Relaxed point defects in AgAu2Al3O6 (C2/m)

Each is one defect in a periodic cell, named by the atoms that it adds and removes. Nearby atoms may have rearranged, and its site needn't be the most stable one. Unless it was free, the lattice is the bulk crystal's, which may come from another functional.

Ag in place of one O atom (Ag9Al24Au16O47, charge +1), relaxed in r2SCAN:
96
Lattice="8.367 0 6.1303 -1.6611 -8.6793 6.1149 1.6611 -8.6793 -6.1149" pbc="T T T"
O 1.682 -8.691 -3.872
Al 3.364 -8.715 -2.997
O 5.007 -8.689 -2.1
O 2.519 -7.175 -2.057
O 2.508 -10.157 -2.049
Ag 2.398 -13.068 0.036
Au 4.989 -11.574 0.021
Au 2.508 -10.142 0.037
Au 7.518 -10.117 0.016
Ag -0.003 -8.66 0.047
Ag 5.026 -8.689 0.04
Au 7.551 -7.223 0.014
Au 0.031 -5.776 -0.049
Ag 2.495 -4.322 0.039
Au 2.516 -7.229 0.057
Au 5.037 -5.806 0.088
Ag 0.488 -15.018 1.573
O 0.062 -5.804 2.009
O 4.995 -14.483 2.087
O 7.524 -12.952 2.058
O -0.001 -11.531 2.122
O 4.993 -11.533 2.102
O 2.498 -10.142 2.124
O 7.513 -10.118 2.102
O 2.516 -7.223 2.13
O 7.507 -7.25 2.142
O 4.997 -5.804 2.133
O 0.011 -2.859 2.079
O 4.993 -2.875 2.116
O 2.498 -1.464 2.129
O 2.557 -15.93 2.166
O 0.048 -8.688 2.159
O 5.013 -8.678 2.179
O 2.545 -4.335 2.181
O 7.534 -4.325 2.179
O 2.567 -13.038 2.259
Al 6.69 -14.441 2.935
Al 6.695 -11.58 3.044
Al 6.681 -5.766 3.046
Al 4.239 -15.962 3.091
Al 4.239 -12.989 3.066
Al 1.678 -11.576 3.07
Al -0.833 -10.081 3.074
Al 4.17 -10.1 3.09
Al 9.188 -10.145 3.095
Al 1.677 -8.674 3.093
Al 6.649 -8.701 3.07
Al 4.172 -7.256 3.095
Al 1.675 -5.759 3.065
Al 4.174 -4.336 3.091
Al 1.677 -2.927 3.092
Al 6.67 -2.901 3.072
Al 4.185 -1.433 3.092
Al 9.085 -7.377 3.265
Al 1.874 -14.379 3.4
O 8.368 -14.478 3.723
O 5.875 -13.016 3.93
O 0.791 -4.349 3.947
O 5.901 -15.893 4.005
O 0.776 -13.041 3.962
O 8.362 -11.57 4.008
O 5.847 -10.148 4.039
O 8.28 -8.759 4.05
O 3.32 -8.678 4.001
O 0.832 -7.205 4.013
O 5.864 -7.211 4.028
O 8.412 -5.798 3.984
O 5.834 -4.343 3.968
O 5.867 -1.462 4.047
O 3.491 -14.488 4.134
O 3.354 -11.55 4.067
O 0.843 -10.137 4.06
O 3.349 -5.799 4.05
O 3.353 -2.88 4.057
O 8.353 -2.849 4.056
Au 8.013 -14.113 5.688
Ag 8.354 -17.327 6.123
Ag 5.699 -12.916 6.122
Au 3.308 -11.541 6.148
Au 8.362 -11.478 6.131
Au 5.852 -10.113 6.13
Ag 3.361 -8.675 6.145
Au 0.884 -7.244 6.103
Au 5.853 -7.228 6.081
Au 3.327 -5.775 6.122
Ag 5.853 -4.326 6.074
Au 8.362 -2.861 6.134
Au 0.825 -10.112 6.152
O 5.831 -7.267 8.125
O 5.855 -10.15 8.22
O 3.375 -8.702 8.287
Al 7.543 -7.26 9.108
Al 7.548 -4.334 9.075
Al 7.486 -12.931 9.213
Al 5.037 -8.684 9.171
O 6.68 -8.652 10.064

Ag in place of one O atom (Ag9Al24Au16O47, charge -1), relaxed in r2SCAN:
96
Lattice="8.367 0 6.1303 -1.6611 -8.6793 6.1149 1.6611 -8.6793 -6.1149" pbc="T T T"
O 1.698 -8.705 -3.868
Al 0.824 -10.121 -3.036
Al 3.347 -8.693 -2.99
Al 0.821 -7.311 -2.863
Al 0.806 -4.286 -2.889
O 5.011 -8.705 -2.093
O 2.506 -10.176 -2.034
O 2.54 -7.262 -1.938
Ag -0.005 -17.231 0.02
Au -0.003 -11.608 0.025
Au 4.99 -11.563 0.03
Au 7.532 -10.097 0.003
Ag 0.001 -8.731 0.02
Ag 5.042 -8.68 0.041
Au 7.579 -7.184 -0.004
Au 0.013 -5.8 -0.013
Au 0.002 -2.832 0.016
Ag 2.422 -13.048 0.056
Au 2.497 -10.166 0.061
Au 2.543 -7.271 0.118
Au 5.055 -5.793 0.064
Ag 2.519 -4.32 0.106
Ag 0.077 -14.522 1.635
O 7.483 -12.895 1.993
O 0.148 -5.811 1.997
O 4.955 -14.485 2.066
O 4.977 -11.529 2.107
O 7.514 -10.099 2.088
O 0.068 -8.714 2.144
O 7.497 -7.231 2.129
O 5.001 -5.798 2.125
O 4.998 -2.878 2.125
O 0.023 -2.849 2.076
O 2.531 -15.922 2.205
O 0.01 -11.532 2.197
O 2.497 -10.142 2.157
O 5.017 -8.685 2.178
O 2.528 -7.23 2.174
O 2.556 -4.331 2.209
O 7.545 -4.321 2.215
O 2.497 -1.469 2.15
O 2.542 -13.013 2.28
Al 6.649 -14.441 2.858
Al 6.686 -11.575 3.031
Al 6.679 -8.679 3.047
Al 6.695 -5.767 3.046
Al 4.2 -15.961 3.089
Al 4.198 -13 3.089
Al 1.678 -11.583 3.129
Al -0.829 -10.093 3.079
Al 4.177 -10.1 3.097
Al 1.683 -8.673 3.125
Al 4.183 -7.259 3.091
Al 1.681 -5.766 3.092
Al 4.184 -4.339 3.09
Al 1.676 -2.923 3.111
Al 6.68 -2.909 3.066
Al 4.178 -1.435 3.096
Al 1.752 -14.443 3.315
O 5.866 -13.031 3.896
O 0.784 -4.348 3.933
O 5.892 -15.886 3.963
O 8.358 -11.575 3.965
O 5.868 -10.143 4.029
O 3.339 -8.68 4.016
O 8.302 -8.718 4.023
O 0.822 -7.208 4.016
O 5.858 -7.214 4
O 5.827 -4.343 3.962
O 5.871 -1.462 4.034
O 3.432 -14.488 4.108
O 0.834 -12.979 4.114
O 3.382 -11.539 4.086
O 0.846 -10.108 4.091
O 3.361 -5.799 4.052
O 8.325 -5.806 4.087
O 3.362 -2.884 4.066
O 8.342 -2.837 4.085
Au 8.328 -14.314 5.437
Au 5.828 -7.272 6.036
Ag 5.848 -4.325 6.043
Ag 5.91 -13.034 6.121
Au 5.868 -10.163 6.121
Au 3.3 -5.792 6.113
Au 3.363 -11.56 6.16
Au 0.831 -10.096 6.177
Ag 3.313 -8.674 6.151
Au 0.771 -7.18 6.172
O 5.777 -7.345 8.05
O 5.858 -10.175 8.214
O 3.351 -8.716 8.284
Al 7.56 -7.292 9.032
Al 7.547 -4.316 9.011
Al 5.025 -8.691 9.146
O 6.688 -5.824 9.55
O 6.677 -8.649 10.032

Ag in place of one O atom (Ag9Al24Au16O47, charge -3), relaxed in r2SCAN:
96
Lattice="8.367 0 6.1303 -1.6611 -8.6793 6.1149 1.6611 -8.6793 -6.1149" pbc="T T T"
O 1.709 -8.704 -3.882
Al 3.34 -8.699 -2.975
Al 0.824 -7.299 -2.923
Al 0.817 -4.242 -2.792
O 2.507 -10.174 -2.071
O 5.017 -8.708 -2.082
O 2.524 -7.275 -1.942
Au -0.005 -11.725 0.041
Au 4.956 -11.564 0.022
Au 7.511 -10.071 -0.043
Ag 0.002 -8.866 0.008
Ag 5.002 -8.689 0.039
Au 7.581 -7.173 -0.025
Au 0.012 -5.835 -0.016
Au -0.001 -2.823 0.027
Ag 2.38 -13.051 0.071
Au 2.422 -10.226 0.082
Au 2.517 -7.301 0.114
Au 5.073 -5.797 0.068
Ag 2.541 -4.325 0.162
Ag 0.07 -14.357 1.648
O 7.41 -12.956 1.899
O 7.482 -10.044 1.997
O 0.15 -5.808 1.986
O 0.105 -2.856 2.035
O 4.926 -14.495 2.052
O 4.949 -11.53 2.087
O 7.495 -7.206 2.131
O 5.003 -5.789 2.125
O 4.995 -2.878 2.135
O 2.495 -10.137 2.236
O 0.076 -8.711 2.173
O 5.003 -8.659 2.162
O 2.535 -7.222 2.169
O 2.567 -4.33 2.227
O 7.552 -4.311 2.24
O 2.521 -1.466 2.174
O 2.525 -15.922 2.25
O 2.534 -13.009 2.333
O 0.018 -11.524 2.496
Al 6.639 -14.442 2.824
Al 6.69 -11.576 2.956
Al 6.68 -8.673 3.02
Al 6.708 -5.757 3.041
Al 4.196 -15.963 3.087
Al 4.198 -13 3.093
Al -0.83 -10.078 3.127
Al 4.181 -10.089 3.098
Al 9.192 -10.121 3.053
Al 1.688 -8.662 3.148
Al 4.187 -7.247 3.085
Al 1.675 -5.76 3.093
Al 4.185 -4.338 3.092
Al 1.674 -2.917 3.121
Al 6.679 -2.901 3.062
Al 4.177 -1.432 3.099
Al 1.679 -11.573 3.215
Al 1.753 -14.454 3.337
O 8.349 -11.579 3.694
O 5.89 -15.887 3.916
O 5.871 -13.034 3.854
O 0.782 -4.347 3.916
O 5.817 -4.344 3.947
O 5.876 -10.14 3.957
O 8.301 -8.71 3.974
O 3.366 -8.648 4.026
O 0.834 -7.183 3.996
O 5.86 -7.207 3.989
O 3.364 -5.794 4.047
O 5.845 -1.454 4.016
O 3.451 -14.499 4.121
O 3.412 -11.537 4.113
O 8.328 -5.806 4.091
O 3.363 -2.887 4.066
O 8.25 -2.829 4.148
O 0.884 -13.035 4.221
O 0.882 -10.027 4.191
Au 8.348 -14.457 5.431
Au 5.85 -7.299 6.02
Ag 5.828 -4.335 5.993
Ag 5.97 -13.041 6.112
Au 5.941 -10.223 6.104
Ag 3.347 -8.68 6.149
Au 3.277 -5.8 6.105
Ag 8.359 -17.211 6.151
Au 3.401 -11.56 6.177
Au 0.851 -10.064 6.232
Au 0.753 -7.162 6.189
O 5.784 -7.353 8.033
O 5.855 -10.174 8.252
O 3.34 -8.719 8.274
Al 7.564 -7.279 9.03
Al 7.541 -4.29 8.978
Al 5.028 -8.693 9.125
O 6.68 -5.791 9.522
O 6.666 -8.632 10.025

Ag in place of one O atom (Ag9Al24Au16O47, charge +2, atomic moments summing to 0.9 μB), loosely relaxed in r2SCAN:
96
Lattice="8.367 0 6.1303 -1.6611 -8.6793 6.1149 1.6611 -8.6793 -6.1149" pbc="T T T"
O 1.678 -8.673 -3.873
Al 3.363 -8.716 -2.997
O 5.003 -8.678 -2.103
O 2.512 -7.177 -2.06
O 2.506 -10.152 -2.049
Ag 2.395 -13.08 0.032
Au 4.984 -11.568 0.022
Au -0.004 -11.46 0.014
Au 2.516 -10.146 0.034
Au 7.512 -10.118 0.018
Ag 5.034 -8.688 0.036
Au 7.567 -7.218 0.021
Au 0.028 -5.779 -0.044
Ag 2.495 -4.325 0.03
Au -0.006 -2.865 0.018
Ag -0.004 -8.667 0.052
Au 2.521 -7.233 0.055
Au 5.029 -5.823 0.08
Ag 0.479 -15.083 1.503
O 0.065 -5.805 2.013
O 4.998 -14.486 2.088
O 7.531 -12.951 2.071
O -0.011 -11.539 2.115
O 4.995 -11.539 2.102
O 2.497 -10.149 2.116
O 7.521 -10.121 2.107
O 2.519 -7.225 2.126
O 7.536 -7.24 2.136
O 5.005 -5.805 2.125
O 0.009 -2.859 2.092
O 4.992 -2.87 2.114
O 2.495 -1.459 2.127
O 2.543 -15.918 2.161
O 2.555 -13.053 2.239
O 0.05 -8.69 2.159
O 5.022 -8.68 2.174
O 2.545 -4.335 2.182
O 7.547 -4.322 2.184
Al 6.699 -14.44 2.936
Al 6.684 -5.761 3.045
Al 4.242 -15.957 3.096
Al 4.234 -12.993 3.06
Al 1.677 -11.585 3.06
Al 6.693 -11.582 3.05
Al -0.835 -10.076 3.075
Al 4.171 -10.104 3.086
Al 9.189 -10.144 3.1
Al 1.683 -8.679 3.091
Al 6.653 -8.704 3.068
Al 4.178 -7.258 3.091
Al 1.681 -5.76 3.066
Al 4.176 -4.335 3.089
Al 9.131 -4.229 3.137
Al 1.681 -2.928 3.095
Al 6.664 -2.894 3.073
Al 4.183 -1.428 3.091
Al 9.094 -7.379 3.297
Al 1.867 -14.396 3.376
O 8.379 -14.487 3.738
O 0.765 -13.056 3.937
O 5.87 -13.018 3.934
O 5.908 -15.889 4.022
O 8.365 -11.566 4.029
O 5.846 -10.148 4.04
O 3.325 -8.683 3.997
O 0.84 -7.211 4.017
O 5.88 -7.211 4.022
O 3.358 -5.802 4.05
O 8.419 -5.793 3.985
O 0.794 -4.352 3.956
O 5.838 -4.34 3.968
O 5.865 -1.457 4.048
O 3.482 -14.488 4.13
O 3.342 -11.56 4.058
O 0.841 -10.147 4.054
O 8.28 -8.762 4.061
O 3.354 -2.878 4.058
O 8.349 -2.838 4.069
Au 7.952 -14.024 5.687
Ag 5.654 -12.895 6.133
Au 3.274 -11.524 6.142
Au 0.829 -10.125 6.148
Au 5.844 -10.109 6.129
Ag 3.364 -8.674 6.144
Au 0.908 -7.244 6.102
Au 5.859 -7.222 6.08
Au 3.334 -5.781 6.122
Ag 5.855 -4.323 6.08
O 5.833 -7.264 8.126
O 5.856 -10.148 8.219
O 3.376 -8.691 8.291
Al 7.547 -7.258 9.11
Al 7.553 -4.341 9.082
Al 5.04 -8.681 9.172
O 6.685 -8.65 10.064
Ag 6.702 -8.686 12.231

Ag in place of one O atom (Ag9Al24Au16O47, charge -2, atomic moments summing to 0.9 μB), loosely relaxed in r2SCAN:
96
Lattice="8.367 0 6.1303 -1.6611 -8.6793 6.1149 1.6611 -8.6793 -6.1149" pbc="T T T"
O 1.705 -8.709 -3.872
Al 3.345 -8.699 -2.98
Al 0.822 -7.31 -2.891
Al 0.813 -4.267 -2.848
O 2.507 -10.178 -2.051
O 5.018 -8.709 -2.084
O 2.533 -7.271 -1.936
Au -0.007 -11.637 0.038
Au 4.973 -11.566 0.026
Au 7.522 -10.083 -0.02
Ag 0 -8.787 0.013
Ag 5.024 -8.684 0.042
Au 7.584 -7.177 -0.014
Au 0.013 -5.819 -0.018
Au 0.001 -2.824 0.019
Ag 2.394 -13.037 0.065
Au 2.462 -10.186 0.07
Au 2.532 -7.284 0.117
Au 5.063 -5.793 0.069
Ag 2.526 -4.322 0.134
Ag 0.09 -14.46 1.654
O 7.451 -12.931 1.938
O 7.498 -10.074 2.038
O 0.147 -5.809 1.985
O 0.064 -2.853 2.047
O 4.943 -14.492 2.06
O 4.965 -11.531 2.096
O 7.493 -7.22 2.129
O 5.001 -5.794 2.126
O 4.998 -2.879 2.128
O 2.532 -15.924 2.237
O 2.497 -10.142 2.193
O 0.072 -8.714 2.158
O 5.009 -8.674 2.171
O 2.533 -7.226 2.17
O 2.562 -4.332 2.215
O 7.548 -4.319 2.23
O 2.51 -1.468 2.161
O 2.539 -13.012 2.31
O 0.015 -11.536 2.357
Al 6.648 -14.444 2.84
Al 6.692 -11.579 2.991
Al 6.678 -8.679 3.035
Al 6.7 -5.764 3.045
Al 4.2 -15.963 3.092
Al 4.2 -13.001 3.092
Al -0.827 -10.09 3.107
Al 4.179 -10.097 3.097
Al 9.189 -10.128 3.069
Al 1.685 -8.669 3.134
Al 4.184 -7.254 3.089
Al 1.677 -5.764 3.09
Al 4.184 -4.338 3.091
Al 1.675 -2.922 3.112
Al 6.681 -2.906 3.065
Al 4.179 -1.436 3.098
Al 1.677 -11.581 3.174
Al 1.757 -14.453 3.333
O 8.355 -11.587 3.811
O 5.892 -15.888 3.943
O 5.87 -13.034 3.872
O 0.785 -4.349 3.921
O 5.871 -10.145 3.995
O 3.35 -8.667 4.021
O 8.299 -8.719 3.996
O 0.828 -7.196 4.002
O 5.857 -7.212 3.996
O 5.821 -4.343 3.956
O 5.859 -1.459 4.026
O 3.444 -14.493 4.119
O 3.395 -11.538 4.099
O 0.863 -10.07 4.142
O 3.361 -5.797 4.051
O 8.329 -5.809 4.088
O 3.362 -2.887 4.066
O 8.3 -2.832 4.119
O 0.857 -13.011 4.172
Au 8.326 -14.343 5.426
Au 5.833 -7.282 6.028
Ag 5.839 -4.331 6.014
Ag 5.934 -13.024 6.117
Au 5.898 -10.182 6.113
Au 3.286 -5.793 6.111
Ag 8.359 -17.202 6.15
Au 3.378 -11.558 6.168
Au 0.839 -10.076 6.204
Ag 3.326 -8.673 6.151
Au 0.754 -7.166 6.182
O 5.779 -7.349 8.04
O 5.857 -10.176 8.232
O 3.346 -8.717 8.28
Al 7.564 -7.287 9.034
Al 7.541 -4.305 8.989
Al 5.028 -8.694 9.137
O 6.687 -5.813 9.535
O 6.672 -8.643 10.028

Ag in place of one O atom (Ag9Al24Au16O47, charge -4, atomic moments summing to 0.9 μB), loosely relaxed in r2SCAN:
96
Lattice="8.367 0 6.1303 -1.6611 -8.6793 6.1149 1.6611 -8.6793 -6.1149" pbc="T T T"
O 1.711 -8.708 -3.848
Al 3.351 -8.694 -2.94
Al 0.81 -7.31 -2.913
Al 0.825 -4.252 -2.842
O 2.514 -10.189 -2.058
O 5.046 -8.749 -2.035
O 2.494 -7.274 -1.913
Au 4.949 -11.569 0.023
Au 7.516 -10.05 -0.037
Ag 0.001 -8.865 0.001
Au 7.62 -7.171 -0.001
Au 0.015 -5.811 -0.042
Au 0.003 -2.808 0.013
Ag 2.355 -13.078 0.063
Au 2.424 -10.249 0.084
Ag 5.027 -8.681 0.068
Au 2.535 -7.3 0.109
Au 5.098 -5.781 0.092
Ag 2.544 -4.3 0.147
Ag 0.129 -14.417 1.642
O 7.423 -12.947 1.897
O 0.144 -5.779 1.939
O 7.483 -10.039 2.011
O 0.101 -2.843 2.021
O 4.925 -14.478 2.051
O 4.955 -11.51 2.09
O 0.063 -8.742 2.118
O 2.574 -7.222 2.134
O 5.015 -5.792 2.141
O 4.995 -2.888 2.141
O 2.499 -10.135 2.229
O 5.012 -8.66 2.18
O 7.495 -7.223 2.228
O 2.577 -4.327 2.205
O 2.521 -1.462 2.185
O 7.541 -4.311 2.255
O 2.542 -15.923 2.397
O 2.549 -12.996 2.36
O 0.025 -11.519 2.483
Al 6.642 -14.446 2.826
Al 6.698 -11.572 2.958
Al 6.682 -8.674 3.049
Al 4.209 -15.968 3.109
Al 4.209 -12.993 3.097
Al -0.828 -10.083 3.115
Al 4.18 -10.083 3.105
Al 9.199 -10.126 3.058
Al 1.681 -8.654 3.115
Al 4.185 -7.246 3.09
Al 1.67 -5.765 3.055
Al 6.71 -5.762 3.06
Al 4.182 -4.345 3.094
Al 1.677 -2.919 3.108
Al 6.679 -2.906 3.068
Al 4.181 -1.443 3.107
Al 1.68 -11.571 3.215
Al 1.784 -14.462 3.359
O 8.357 -11.578 3.693
O 5.899 -15.895 3.844
O 5.88 -13.018 3.838
O 0.832 -7.189 3.852
O 0.786 -4.348 3.878
O 5.877 -10.139 3.977
O 8.305 -8.735 4.01
O 3.353 -8.644 4.017
O 5.835 -7.205 4.011
O 3.352 -5.796 4.029
O 5.811 -4.345 3.96
O 5.858 -1.463 4.015
O 3.414 -11.515 4.121
O 8.338 -5.792 4.088
O 3.362 -2.903 4.065
O 8.266 -2.833 4.132
O 3.479 -14.467 4.161
O 0.879 -13.032 4.216
O 0.879 -10.019 4.173
Au 8.278 -14.465 5.441
Au 5.821 -7.301 6.023
Ag 5.812 -4.334 5.997
Ag 5.957 -13.056 6.115
Au 5.926 -10.229 6.106
Ag 3.287 -8.642 6.144
Au 3.22 -5.791 6.099
Ag 8.35 -17.205 6.151
Au 8.352 -11.773 6.171
Au 3.39 -11.543 6.183
Au 0.836 -10.013 6.228
Au 0.648 -7.116 6.191
O 5.801 -7.358 8.016
O 5.848 -10.189 8.232
O 3.329 -8.743 8.266
Al 7.581 -7.285 9.01
Al 7.545 -4.29 8.972
Al 5.028 -8.693 9.108
O 6.697 -5.798 9.51
O 6.671 -8.642 9.992

Ag in place of one Al atom (Ag9Al23Au16O48, charge -2), loosely relaxed in r2SCAN:
96
Lattice="8.367 0 6.1303 -1.6611 -8.6793 6.1149 1.6611 -8.6793 -6.1149" pbc="T T T"
O 1.87 -9 -4.041
Al 3.369 -8.703 -3.034
O 5.06 -8.712 -2.156
O 2.531 -10.182 -2.047
O 2.874 -7.218 -1.99
Au 0.022 -14.437 -0.024
Ag 2.512 -13.016 0.026
Au 5.014 -11.57 0.006
Au 2.511 -10.142 0.023
Au 7.516 -10.142 -0.01
Ag 5.014 -8.687 0.007
Ag 0.018 -8.649 -0.016
Ag 10.01 -8.648 0.028
Au 2.549 -7.221 0.018
Au 7.479 -7.216 -0.006
Au 5.015 -5.778 0.007
Ag 2.497 -4.339 0.015
Au 0 -2.864 0
O 0.184 -14.149 1.976
O 7.152 -7.218 2
O 2.537 -15.898 2.088
O 5.031 -14.486 2.086
O 7.547 -13.045 2.142
O 5.007 -11.569 2.091
O 0.004 -11.479 2.101
O 7.496 -10.182 2.058
O 2.489 -10.136 2.111
O 2.476 -7.22 2.11
O 0.007 -5.831 2.106
O 4.932 -5.773 2.103
O 7.535 -4.312 2.138
O 0.003 -2.962 2.102
O 5.014 -2.872 2.086
O 2.565 -1.513 2.111
O 2.583 -12.982 2.176
O 0.03 -8.661 2.152
O 4.969 -8.713 2.168
O 2.516 -4.35 2.168
Al 6.66 -8.702 3.045
Al 4.2 -15.936 3.066
Al 6.698 -14.455 3.051
Al 1.705 -14.426 3.062
Al -0.83 -12.981 3.056
Al 4.205 -13.014 3.067
Al 1.671 -11.586 3.068
Al 6.696 -11.606 3.057
Al -0.83 -10.078 3.056
Al 4.159 -10.116 3.072
Al 9.197 -10.147 3.071
Al 1.667 -8.675 3.074
Al -0.83 -7.257 3.056
Al 4.168 -7.257 3.06
Ag 9.197 -7.219 3.062
Al 1.669 -5.775 3.076
Al 6.663 -5.748 3.064
Al -0.831 -4.373 3.056
Al 4.163 -4.335 3.06
Al 1.672 -2.928 3.07
Al 6.695 -2.907 3.059
Al 4.207 -1.436 3.055
O 5.891 -15.9 4.017
O 3.435 -14.453 4.024
O 8.36 -14.51 4.02
O 0.831 -12.991 3.99
O 5.851 -13.029 3.959
O 3.353 -11.552 4.041
O 8.365 -11.641 4.026
O 5.803 -10.192 4.015
O 0.847 -10.12 4.045
O 3.305 -8.677 3.981
O 0.84 -7.223 4.045
O 5.83 -7.219 4.04
O 3.337 -5.807 4.04
O 0.82 -4.366 3.985
O 5.785 -4.303 3.951
O 3.361 -2.89 4.036
O 8.363 -2.8 4.026
O 5.878 -1.457 4.016
O 8.161 -8.995 4.052
O 8.185 -5.473 4.149
Ag 5.869 -13.018 6.113
Au 3.353 -11.556 6.121
Au 8.366 -11.54 6.127
Au 0.847 -10.134 6.14
Au 5.859 -10.135 6.102
Ag 3.352 -8.679 6.121
Au 0.848 -7.224 6.131
Au 5.858 -7.225 6.111
Au 3.351 -5.797 6.121
Au 8.347 -5.754 6.15
Ag 5.856 -4.337 6.101
O 5.859 -10.119 8.197
O 5.867 -7.223 8.197
O 3.401 -8.677 8.26
Al 5.039 -8.675 9.168
O 6.676 -8.661 10.09

Ag in place of one Al atom (Ag9Al23Au16O48, charge -1, atomic moments summing to 1 μB), loosely relaxed in r2SCAN:
96
Lattice="8.367 0 6.1303 -1.6611 -8.6793 6.1149 1.6611 -8.6793 -6.1149" pbc="T T T"
O 1.823 -8.88 -3.992
Al 0.831 -10.15 -3.059
Ag 0.83 -7.237 -3.06
Al 3.397 -8.693 -3.007
O 2.525 -10.165 -2.053
O 5.075 -8.71 -2.148
O 2.878 -7.218 -1.971
Au 0.009 -14.454 -0.014
Ag 2.512 -13.019 0.023
Au 5.014 -11.565 0.006
Au 2.507 -10.141 0.025
Au 7.521 -10.14 -0.013
Ag 0.014 -8.656 -0.009
Ag 5.014 -8.688 0.006
Au 2.552 -7.222 0.037
Au 7.476 -7.22 -0.026
Au 5.014 -5.777 0.006
Ag 2.499 -4.339 0.018
Au 0.002 -2.876 -0.002
O 0.135 -14.272 2.033
O 7.15 -7.218 1.983
O 2.541 -15.899 2.095
O 5.034 -14.481 2.084
O 7.555 -13.03 2.145
O 5.006 -11.562 2.091
O 0.003 -11.515 2.097
O 7.503 -10.165 2.064
O 2.484 -10.142 2.11
O 2.467 -7.219 2.116
O 0.002 -5.817 2.098
O 4.921 -5.773 2.098
O 7.54 -4.325 2.14
O 0.003 -2.921 2.097
O 5.01 -2.875 2.086
O 2.54 -1.49 2.112
O 2.567 -12.997 2.176
O 0.029 -8.67 2.154
O 4.954 -8.709 2.161
O 2.511 -4.341 2.168
Al 6.703 -14.448 3.049
Al 6.631 -8.693 3.019
Al 6.633 -5.753 3.033
Al 4.214 -15.935 3.062
Al 1.734 -14.433 3.093
Al -0.83 -12.98 3.056
Al 4.209 -13.012 3.064
Al 1.675 -11.591 3.072
Al 6.692 -11.6 3.052
Al -0.83 -10.09 3.055
Al 4.156 -10.114 3.073
Al 1.663 -8.679 3.078
Al -0.83 -7.256 3.056
Al 4.153 -7.256 3.065
Al 1.664 -5.769 3.078
Al -0.83 -4.359 3.056
Al 4.159 -4.333 3.064
Al 1.675 -2.92 3.075
Al 6.692 -2.912 3.055
Al 4.211 -1.435 3.054
O 5.9 -15.899 4.011
O 3.446 -14.452 4.028
O 8.365 -14.496 4.029
O 0.827 -13.004 3.987
O 5.856 -13.021 3.958
O 3.357 -11.554 4.04
O 8.365 -11.6 4.03
O 5.827 -10.17 4.015
O 0.842 -10.133 4.045
O 8.206 -8.88 4.003
O 3.302 -8.68 3.986
O 0.834 -7.22 4.046
O 5.826 -7.219 4.031
O 3.333 -5.802 4.044
O 0.813 -4.351 3.982
O 5.8 -4.318 3.951
O 3.361 -2.883 4.037
O 8.364 -2.836 4.029
O 5.884 -1.463 4.016
O 8.231 -5.593 4.093
Ag 8.353 -17.335 6.135
Ag 5.868 -13.018 6.109
Au 3.353 -11.554 6.121
Au 8.365 -11.555 6.128
Au 0.846 -10.134 6.138
Au 5.86 -10.134 6.103
Ag 3.352 -8.68 6.121
Au 0.85 -7.226 6.133
Au 5.856 -7.226 6.108
Au 3.352 -5.797 6.121
Au 8.357 -5.776 6.14
Ag 5.856 -4.339 6.103
O 5.864 -10.133 8.196
O 5.872 -7.22 8.195
O 3.404 -8.68 8.257
Al 5.044 -8.679 9.163
O 6.677 -8.671 10.087

Al in place of one O atom (Ag8Al25Au16O47, charge +1), loosely relaxed in r2SCAN:
96
Lattice="8.367 0 6.1303 -1.6611 -8.6793 6.1149 1.6611 -8.6793 -6.1149" pbc="T T T"
O 1.813 -8.602 -3.904
Al 3.388 -8.727 -2.657
O 2.447 -10.156 -2.002
O 5.069 -8.7 -1.957
O 2.389 -7.141 -2.021
Ag 2.422 -13.158 0.011
Au 7.453 -10.154 0.017
Au 2.493 -7.169 0.02
Au 7.559 -7.19 0.01
Ag 2.494 -4.236 -0.005
Au 4.964 -11.582 0.051
Au 2.473 -10.177 0.057
Ag 5.012 -8.664 0.13
Au 5.03 -5.752 0.099
Au -0.097 -14.335 0.902
Al 1.29 -16.251 1.225
O -0.022 -5.681 1.912
O -0.003 -8.725 1.991
O 2.612 -7.195 2.025
O 4.982 -14.474 2.147
O 7.506 -12.954 2.124
O -0.03 -11.549 2.064
O 4.985 -11.534 2.133
O 2.51 -10.153 2.101
O 7.515 -10.124 2.101
O 7.501 -7.222 2.096
O 5.007 -5.777 2.142
O 2.555 -4.29 2.147
O 4.97 -2.854 2.128
O -0.001 -2.818 2.097
O 2.544 -13.035 2.237
O 5.029 -8.675 2.209
O 7.501 -4.294 2.152
O 2.479 -1.398 2.253
O 2.459 -15.911 2.487
Al 1.653 -8.667 2.934
Al 1.667 -5.72 2.917
Al 6.664 -5.738 3.045
Al 6.731 -14.416 3.078
Al 4.209 -12.988 3.096
Al 1.66 -11.568 3.061
Al 6.679 -11.581 3.067
Al 4.161 -10.088 3.11
Al 9.182 -10.138 3.083
Al 6.668 -8.683 3.063
Al 9.123 -7.266 3.13
Al 4.173 -7.238 3.095
Al 4.167 -4.324 3.11
Al 1.669 -2.913 3.083
Al 6.647 -2.878 3.069
Al 4.174 -1.421 3.118
Al 4.227 -15.918 3.167
Al 1.789 -14.381 3.315
O 0.827 -7.167 3.589
O 8.383 -14.483 3.908
O 0.74 -13.027 3.925
O 8.339 -8.698 3.941
O 8.389 -5.762 3.931
O 0.804 -4.347 3.924
O 5.851 -12.995 3.992
O 8.356 -11.559 4.037
O 0.808 -10.118 3.959
O 5.863 -10.13 4.043
O 3.281 -8.654 3.962
O 5.885 -7.2 4.021
O 3.336 -5.793 4.035
O 5.836 -4.32 3.985
O 8.34 -2.823 4.035
O 5.863 -1.448 4.047
O 5.904 -15.879 4.052
O 3.329 -11.53 4.071
O 3.339 -2.888 4.086
O 3.43 -14.42 4.166
Au 1.056 -7.273 5.656
Ag 8.146 -0.124 5.901
Ag 8.351 -8.678 6.049
Au 8.356 -5.727 6.015
Ag 5.854 -12.998 6.123
Au 8.348 -11.608 6.112
Au 5.839 -10.132 6.113
Ag 3.363 -8.683 6.15
Au 5.838 -7.208 6.077
Ag 5.83 -4.332 6.119
Au 8.362 -2.866 6.139
Au 3.299 -11.523 6.155
Au 0.773 -10.006 6.157
Au 3.323 -5.782 6.151
O 5.789 -7.2 8.122
O 5.803 -10.153 8.179
O 3.326 -8.659 8.328
Al 7.497 -7.186 9.033
Al 7.524 -10.062 9.107
Al 5.016 -8.656 9.121
Al 7.459 -12.902 9.214
Al 7.505 -4.362 9.175
O 6.685 -8.635 9.918
